Relaxed structures from a DFT study of a single Cu adatom at a B step (with a triangular microfacet), with Ni in every second site of its edge, of Cu(111)

They can include metastable forms and reference structures, such as a clean host or a free molecule. Learned potentials proposed many of the starting structures, and made any amorphous part.

A clean slab (Cu94Ni2), relaxed in r2SCAN+rVV10 with the first 48 atoms held:
96
Lattice="10.0709 0 0 0 11.8092 0 0 0 24.2" pbc="T T F"
Cu 0 4.294 2
Cu 2.518 4.294 2
Cu 5.035 4.294 2
Cu 7.553 4.294 2
Cu 1.259 6.441 2.38
Cu 3.777 6.441 2.38
Cu 6.294 6.441 2.38
Cu 8.812 6.441 2.38
Cu 0 8.588 2.759
Cu 2.518 8.588 2.759
Cu 5.035 8.588 2.759
Cu 7.553 8.588 2.759
Cu 1.259 10.736 3.139
Cu 3.777 10.736 3.139
Cu 6.294 10.736 3.139
Cu 8.812 10.736 3.139
Cu 0 1.074 3.518
Cu 2.518 1.074 3.518
Cu 5.035 1.074 3.518
Cu 7.553 1.074 3.518
Cu 1.259 3.221 3.898
Cu 3.777 3.221 3.898
Cu 6.294 3.221 3.898
Cu 8.812 3.221 3.898
Cu 0 5.368 4.277
Cu 2.518 5.368 4.277
Cu 5.035 5.368 4.277
Cu 7.553 5.368 4.277
Cu 1.259 7.515 4.657
Cu 3.777 7.515 4.657
Cu 6.294 7.515 4.657
Cu 8.812 7.515 4.657
Cu 0 9.662 5.037
Cu 2.518 9.662 5.037
Cu 5.035 9.662 5.037
Cu 7.553 9.662 5.037
Cu 1.259 0 5.416
Cu 3.777 0 5.416
Cu 6.294 0 5.416
Cu 8.812 0 5.416
Cu 0 2.147 5.796
Cu 2.518 2.147 5.796
Cu 5.035 2.147 5.796
Cu 7.553 2.147 5.796
Cu 1.259 4.294 6.175
Cu 3.777 4.294 6.175
Cu 6.294 4.294 6.175
Cu 8.812 4.294 6.175
Cu 0.001 6.447 6.537
Cu 2.517 6.447 6.537
Cu 5.037 6.447 6.537
Cu 7.552 6.447 6.537
Cu 1.259 8.577 6.93
Cu 3.777 8.579 6.93
Cu 6.294 8.577 6.93
Cu 8.812 8.579 6.93
Cu 0.001 10.721 7.301
Cu 2.517 10.721 7.301
Cu 5.036 10.721 7.301
Cu 7.553 10.721 7.301
Cu 1.259 1.064 7.672
Cu 3.777 1.064 7.672
Cu 6.294 1.064 7.672
Cu 8.812 1.064 7.672
Cu 0.001 3.215 8.049
Cu 2.516 3.215 8.049
Cu 5.037 3.215 8.049
Cu 7.552 3.215 8.049
Cu 1.259 5.382 8.413
Cu 3.777 5.378 8.402
Cu 6.294 5.382 8.413
Cu 8.812 5.378 8.402
Cu 2.52 7.564 8.858
Cu 5.033 7.564 8.858
Cu 7.556 7.564 8.858
Cu 10.068 7.564 8.858
Cu 1.259 9.681 9.201
Cu 3.777 9.682 9.204
Cu 6.294 9.681 9.201
Cu 8.812 9.682 9.204
Cu 0 0.004 9.551
Cu 2.518 0.004 9.551
Cu 5.035 0.004 9.551
Cu 7.553 0.004 9.551
Cu 1.259 2.138 9.921
Cu 3.777 2.136 9.922
Cu 6.294 2.138 9.921
Cu 8.812 2.136 9.922
Cu 2.521 4.266 10.295
Cu 5.032 4.266 10.295
Cu 7.556 4.266 10.295
Cu 10.068 4.266 10.295
Ni 3.777 6.34 10.534
Ni 8.812 6.34 10.534
Cu 1.259 6.376 10.607
Cu 6.294 6.376 10.607

A clean slab (Cu94Ni2), relaxed in PBEsol with the first 48 atoms held:
96
Lattice="10.08 0 0 0 11.8198 0 0 0 24.2218" pbc="T T F"
Cu 0 4.298 2.002
Cu 2.52 4.298 2.002
Cu 5.04 4.298 2.002
Cu 7.56 4.298 2.002
Cu 1.26 6.447 2.382
Cu 3.78 6.447 2.382
Cu 6.3 6.447 2.382
Cu 8.82 6.447 2.382
Cu 0 8.596 2.762
Cu 2.52 8.596 2.762
Cu 5.04 8.596 2.762
Cu 7.56 8.596 2.762
Cu 1.26 10.745 3.142
Cu 3.78 10.745 3.142
Cu 6.3 10.745 3.142
Cu 8.82 10.745 3.142
Cu 0 1.075 3.521
Cu 2.52 1.075 3.521
Cu 5.04 1.075 3.521
Cu 7.56 1.075 3.521
Cu 1.26 3.224 3.901
Cu 3.78 3.224 3.901
Cu 6.3 3.224 3.901
Cu 8.82 3.224 3.901
Cu 0 5.373 4.281
Cu 2.52 5.373 4.281
Cu 5.04 5.373 4.281
Cu 7.56 5.373 4.281
Cu 1.26 7.522 4.661
Cu 3.78 7.522 4.661
Cu 6.3 7.522 4.661
Cu 8.82 7.522 4.661
Cu 0 9.671 5.041
Cu 2.52 9.671 5.041
Cu 5.04 9.671 5.041
Cu 7.56 9.671 5.041
Cu 1.26 0 5.421
Cu 3.78 0 5.421
Cu 6.3 0 5.421
Cu 8.82 0 5.421
Cu 0 2.149 5.801
Cu 2.52 2.149 5.801
Cu 5.04 2.149 5.801
Cu 7.56 2.149 5.801
Cu 1.26 4.298 6.181
Cu 3.78 4.298 6.181
Cu 6.3 4.298 6.181
Cu 8.82 4.298 6.181
Cu 0.001 6.455 6.544
Cu 2.519 6.455 6.544
Cu 5.041 6.455 6.544
Cu 7.559 6.455 6.544
Cu 1.26 8.585 6.937
Cu 3.78 8.587 6.938
Cu 6.3 8.585 6.937
Cu 8.82 8.587 6.938
Cu 0 10.732 7.306
Cu 2.519 10.732 7.306
Cu 5.04 10.732 7.306
Cu 7.559 10.732 7.306
Cu 1.26 1.066 7.677
Cu 3.78 1.066 7.677
Cu 6.3 1.066 7.677
Cu 8.82 1.066 7.677
Cu 0.001 3.218 8.055
Cu 2.518 3.218 8.055
Cu 5.041 3.218 8.055
Cu 7.558 3.218 8.055
Cu 1.26 5.387 8.418
Cu 3.78 5.382 8.407
Cu 6.3 5.387 8.418
Cu 8.82 5.382 8.407
Cu 2.522 7.573 8.87
Cu 5.038 7.573 8.87
Cu 7.562 7.573 8.87
Cu 10.078 7.573 8.87
Cu 1.26 9.693 9.205
Cu 3.78 9.695 9.208
Cu 6.3 9.693 9.205
Cu 8.82 9.695 9.208
Cu 0 0.006 9.556
Cu 2.52 0.006 9.556
Cu 5.04 0.006 9.556
Cu 7.56 0.006 9.556
Cu 1.26 2.139 9.927
Cu 3.78 2.138 9.928
Cu 6.3 2.139 9.927
Cu 8.82 2.138 9.928
Cu 2.523 4.266 10.301
Cu 5.037 4.266 10.301
Cu 7.563 4.266 10.301
Cu 10.077 4.266 10.301
Ni 3.78 6.338 10.541
Ni 8.82 6.338 10.541
Cu 1.26 6.373 10.613
Cu 6.3 6.373 10.613

A clean slab (Cu94Ni2), relaxed in RPBE with the first 48 atoms held:
96
Lattice="10.3891 0 0 0 12.1823 0 0 0 24.9647" pbc="T T F"
Cu 0 4.43 2.063
Cu 2.597 4.43 2.063
Cu 5.194 4.43 2.063
Cu 7.792 4.43 2.063
Cu 1.299 6.645 2.455
Cu 3.896 6.645 2.455
Cu 6.493 6.645 2.455
Cu 9.091 6.645 2.455
Cu 0 8.86 2.846
Cu 2.597 8.86 2.846
Cu 5.194 8.86 2.846
Cu 7.792 8.86 2.846
Cu 1.299 11.075 3.238
Cu 3.896 11.075 3.238
Cu 6.493 11.075 3.238
Cu 9.091 11.075 3.238
Cu 0 1.107 3.629
Cu 2.597 1.107 3.629
Cu 5.194 1.107 3.629
Cu 7.792 1.107 3.629
Cu 1.299 3.322 4.021
Cu 3.896 3.322 4.021
Cu 6.493 3.322 4.021
Cu 9.091 3.322 4.021
Cu 0 5.537 4.413
Cu 2.597 5.537 4.413
Cu 5.194 5.537 4.413
Cu 7.792 5.537 4.413
Cu 1.299 7.752 4.804
Cu 3.896 7.752 4.804
Cu 6.493 7.752 4.804
Cu 9.091 7.752 4.804
Cu 0 9.967 5.196
Cu 2.597 9.967 5.196
Cu 5.194 9.967 5.196
Cu 7.792 9.967 5.196
Cu 1.299 0 5.587
Cu 3.896 0 5.587
Cu 6.493 0 5.587
Cu 9.091 0 5.587
Cu 0 2.215 5.979
Cu 2.597 2.215 5.979
Cu 5.194 2.215 5.979
Cu 7.792 2.215 5.979
Cu 1.299 4.43 6.37
Cu 3.896 4.43 6.37
Cu 6.493 4.43 6.37
Cu 9.091 4.43 6.37
Cu 0.001 6.651 6.741
Cu 2.596 6.651 6.741
Cu 5.196 6.651 6.741
Cu 7.791 6.651 6.741
Cu 1.299 8.846 7.147
Cu 3.896 8.848 7.147
Cu 6.493 8.846 7.147
Cu 9.091 8.848 7.147
Cu 0.001 11.063 7.523
Cu 2.597 11.063 7.523
Cu 5.195 11.063 7.523
Cu 7.791 11.063 7.523
Cu 1.299 1.101 7.908
Cu 3.896 1.101 7.908
Cu 6.493 1.101 7.908
Cu 9.091 1.101 7.908
Cu 0.002 3.319 8.299
Cu 2.596 3.319 8.299
Cu 5.196 3.319 8.299
Cu 7.79 3.319 8.299
Cu 1.299 5.555 8.676
Cu 3.896 5.55 8.663
Cu 6.493 5.555 8.676
Cu 9.091 5.55 8.663
Cu 2.6 7.806 9.144
Cu 5.191 7.806 9.144
Cu 7.795 7.806 9.144
Cu 10.386 7.806 9.144
Cu 1.299 9.995 9.477
Cu 3.896 9.997 9.48
Cu 6.493 9.995 9.477
Cu 9.091 9.997 9.48
Cu 0 0.008 9.843
Cu 2.598 0.008 9.843
Cu 5.194 0.008 9.843
Cu 7.792 0.008 9.843
Cu 1.299 2.208 10.227
Cu 3.896 2.205 10.229
Cu 6.493 2.208 10.227
Cu 9.091 2.205 10.229
Cu 2.602 4.399 10.618
Cu 5.19 4.399 10.618
Cu 7.796 4.399 10.618
Cu 10.385 4.399 10.618
Ni 3.896 6.525 10.856
Ni 9.091 6.525 10.856
Cu 1.299 6.565 10.942
Cu 6.493 6.565 10.942
